Relaxed crystal structures

Al2Te2Se (Imm2), relaxed in HSEsol:
{"group": "Imm2", "cell": {"a": 4.116, "b": 12.104, "c": 5.898}, "sites": [["Al", "4d", 0, 0.1533, 0], ["Te", "4d", 0, 0.343, 0.2185], ["Se", "2a", 0, 0, 0.2365]]}

HgAl2Te4 (I-42m), relaxed in HSEsol:
{"group": "I-42m", "cell": {"a": 5.924, "c": 12.463}, "sites": [["Hg", "2a", 0, 0, 0], ["Al", "4d", 0, 0.5, 0.25], ["Te", "8i", 0.2784, 0.2784, 0.1237]]}

AlSiTe3 (P-31m), relaxed in HSEsol:
{"group": "P-31m", "cell": {"a": 6.8, "c": 7.216}, "sites": [["Al", "2c", "1/3", "2/3", 0], ["Si", "2e", 0, 0, 0.1572], ["Te", "6k", 0.3551, 0, 0.2431]]}

InAlTe2 (I4/mcm), relaxed in HSEsol:
{"group": "I4/mcm", "cell": {"a": 8.391, "c": 6.669}, "sites": [["In", "4a", 0, 0, 0.25], ["Al", "4b", 0, 0.5, 0.25], ["Te", "8h", 0.1708, 0.6708, 0]]}

ZnAl2Te4 (I-4), relaxed in HSEsol:
{"group": "I-4", "cell": {"a": 5.974, "c": 11.745}, "sites": [["Zn", "2a", 0, 0, 0], ["Al", "2b", 0, 0, 0.5], ["Al", "2c", 0, 0.5, 0.25], ["Te", "8g", 0.2657, 0.2385, 0.1332]]}

InAlTe3 (Cc), relaxed in HSEsol:
{"group": "Cc", "cell": {"a": 7.398, "b": 12.85, "c": 7.427, "beta": 110.26}, "sites": [["Al", "4a", 0, 0.7513, 0], ["In", "4a", 0.028, 0.4112, -0.0017], ["Te", "4a", 0.3485, 0.0846, 0.0981], ["Te", "4a", 0.4171, 0.4153, 0.1475], ["Te", "4a", 0.3823, 0.7316, 0.1199]]}
